Relaxed surfaces of Mo3O8 (P21/m)

Miller indices refer to the conventional cell with roughly a = 4.0 Å, b = 16.1 Å, c = 8.7 Å, beta = 90.2°. A slab's termination, or an adsorbate's site, needn't be the most stable one. Unless it was free, the lattice is the bulk crystal's, which may come from another functional.

A (100) slab with O2H added as an adsorbate (1 H, 24 Mo and 66 O atoms, net moment 7 μB), relaxed in r2SCAN+U with the first 38 atoms held:
91
Lattice="8.821 0 0 0 16.4778 0 0 0 22.3553" pbc="T T F"
O 3.899 12.367 5.802
O 0.871 14.33 5.785
O 5.917 15.446 5.827
O 5.982 9.25 5.892
O 0.878 10.399 5.855
O 7.104 12.328 6.147
Mo 0.906 14.274 7.435
Mo 6.177 9.282 7.531
Mo 0.945 10.482 7.504
Mo 3.912 12.392 7.468
Mo 6.142 15.534 7.462
O 6.131 2.781 7.59
O 7.336 0.517 7.676
O 6.281 5.436 7.748
O 7.497 7.749 7.704
O 4.342 0.201 7.799
O 1.094 2.168 7.823
O 3.369 2.857 7.79
O 8.517 4.149 7.78
O 3.381 5.408 7.751
O 1.707 8.591 7.796
Mo 7.098 12.389 7.844
O 7.736 14.366 7.843
O 1.62 16.133 7.815
O 1.064 6.099 7.866
O 4.426 8.056 7.865
O 7.754 10.385 7.896
O 2.767 11.017 7.903
O 5.439 11.131 7.897
O 0.351 12.38 7.864
O 5.438 13.591 7.894
O 2.736 13.729 7.868
Mo 1.717 4.118 8.111
Mo 2.784 0.959 8.234
Mo 7.914 2.246 8.195
Mo 4.929 4.101 8.202
Mo 7.953 6.079 8.193
Mo 2.857 7.296 8.243
O 1.059 14.37 9.741
O 6.096 9.148 9.815
O 0.897 10.416 9.839
O 3.859 12.247 9.811
O 2.795 0.964 9.946
O 7.867 2.19 9.886
O 4.942 4.124 9.877
O 7.898 6.121 9.888
O 7.146 12.274 9.873
O 5.963 15.545 9.946
O 1.705 4.189 9.999
O 2.832 7.301 9.95
Mo 0.942 14.357 11.435
Mo 6.032 9.215 11.531
Mo 0.917 10.535 11.538
Mo 3.89 12.299 11.481
O 7.861 14.367 11.559
Mo 7.125 12.438 11.678
O 5.49 13.529 11.693
Mo 5.982 15.639 11.682
O 1.06 2.202 11.881
O 3.37 2.942 11.919
O 3.356 5.401 11.892
O 4.481 8.471 11.938
O 5.459 11.08 11.934
O 2.598 13.676 11.931
O 7.165 0.473 11.959
Mo 1.704 4.193 11.959
O 8.457 4.203 11.958
O 6.046 5.574 12.033
O 1.06 6.176 11.955
O 7.745 10.541 12.015
O 0.315 12.46 12.03
O 1.348 15.995 12.02
O 4.398 16.412 12.017
O 6.051 2.86 12.068
O 7.215 7.99 12.085
O 1.432 8.804 12.06
O 2.673 11.021 12.186
Mo 2.646 1.087 12.282
Mo 2.643 7.336 12.297
Mo 7.893 2.297 12.351
Mo 4.88 4.214 12.41
Mo 7.897 6.086 12.405
O 6.313 14.909 13.584
O 1.708 4.152 13.653
O 6.72 13.542 13.81
O 2.727 1.056 13.931
O 2.899 7.308 13.93
O 8.029 2.194 13.996
O 4.804 4.228 14.074
O 7.98 6.132 14.054
H 7.453 13.686 14.426

A (100) slab (24 Mo and 64 O atoms, net moment 8 μB), relaxed in r2SCAN+U with the first 38 atoms held:
88
Lattice="8.821 0 0 0 16.4778 0 0 0 22.3553" pbc="T T F"
O 3.899 12.367 5.802
O 0.871 14.33 5.785
O 5.917 15.446 5.827
O 5.982 9.25 5.892
O 0.878 10.399 5.855
O 7.104 12.328 6.147
Mo 0.906 14.274 7.435
Mo 6.177 9.282 7.531
Mo 0.945 10.482 7.504
Mo 3.912 12.392 7.468
Mo 6.142 15.534 7.462
O 6.131 2.781 7.59
O 7.336 0.517 7.676
O 6.281 5.436 7.748
O 7.497 7.749 7.704
O 4.342 0.201 7.799
O 1.094 2.168 7.823
O 3.369 2.857 7.79
O 8.517 4.149 7.78
O 3.381 5.408 7.751
O 1.707 8.591 7.796
Mo 7.098 12.389 7.844
O 7.736 14.366 7.843
O 1.62 16.133 7.815
O 1.064 6.099 7.866
O 4.426 8.056 7.865
O 7.754 10.385 7.896
O 2.767 11.017 7.903
O 5.439 11.131 7.897
O 0.351 12.38 7.864
O 5.438 13.591 7.894
O 2.736 13.729 7.868
Mo 1.717 4.118 8.111
Mo 2.784 0.959 8.234
Mo 7.914 2.246 8.195
Mo 4.929 4.101 8.202
Mo 7.953 6.079 8.193
Mo 2.857 7.296 8.243
O 6.068 9.086 9.808
O 0.99 10.386 9.818
O 7.114 12.355 9.824
O 0.98 14.352 9.818
O 5.948 15.58 9.776
O 2.784 0.957 9.941
O 7.864 2.156 9.885
O 4.944 4.094 9.878
O 7.899 6.115 9.893
O 3.976 12.343 9.865
O 1.713 4.136 10.002
O 2.817 7.3 9.958
Mo 5.995 9.141 11.521
Mo 0.937 10.419 11.515
Mo 3.962 12.345 11.531
Mo 0.936 14.292 11.51
Mo 6.016 15.552 11.476
Mo 7.158 12.36 11.727
O 7.846 10.387 11.843
O 7.834 14.327 11.834
O 1.086 2.11 11.918
O 3.388 2.88 11.916
O 3.353 5.345 11.888
O 1.044 6.092 11.921
O 4.434 8.414 11.909
Mo 1.692 4.072 11.957
O 8.461 4.101 11.958
O 6.02 5.507 11.992
O 1.327 8.752 12.019
O 2.61 11.023 12.039
O 5.499 11.032 11.986
O 0.373 12.356 11.954
O 2.626 13.645 11.993
O 5.463 13.587 12.019
O 4.392 16.374 11.963
O 7.183 0.378 12.074
O 6.085 2.794 12.111
O 7.14 7.915 12.099
O 1.415 15.908 12.08
Mo 2.628 7.178 12.243
Mo 2.732 0.971 12.316
Mo 7.914 2.165 12.404
Mo 4.887 4.103 12.412
Mo 7.861 5.972 12.365
O 1.73 4.144 13.65
O 2.845 7.287 13.879
O 2.813 1 13.966
O 7.962 6.052 14.012
O 8.065 2.137 14.051
O 4.805 4.166 14.075
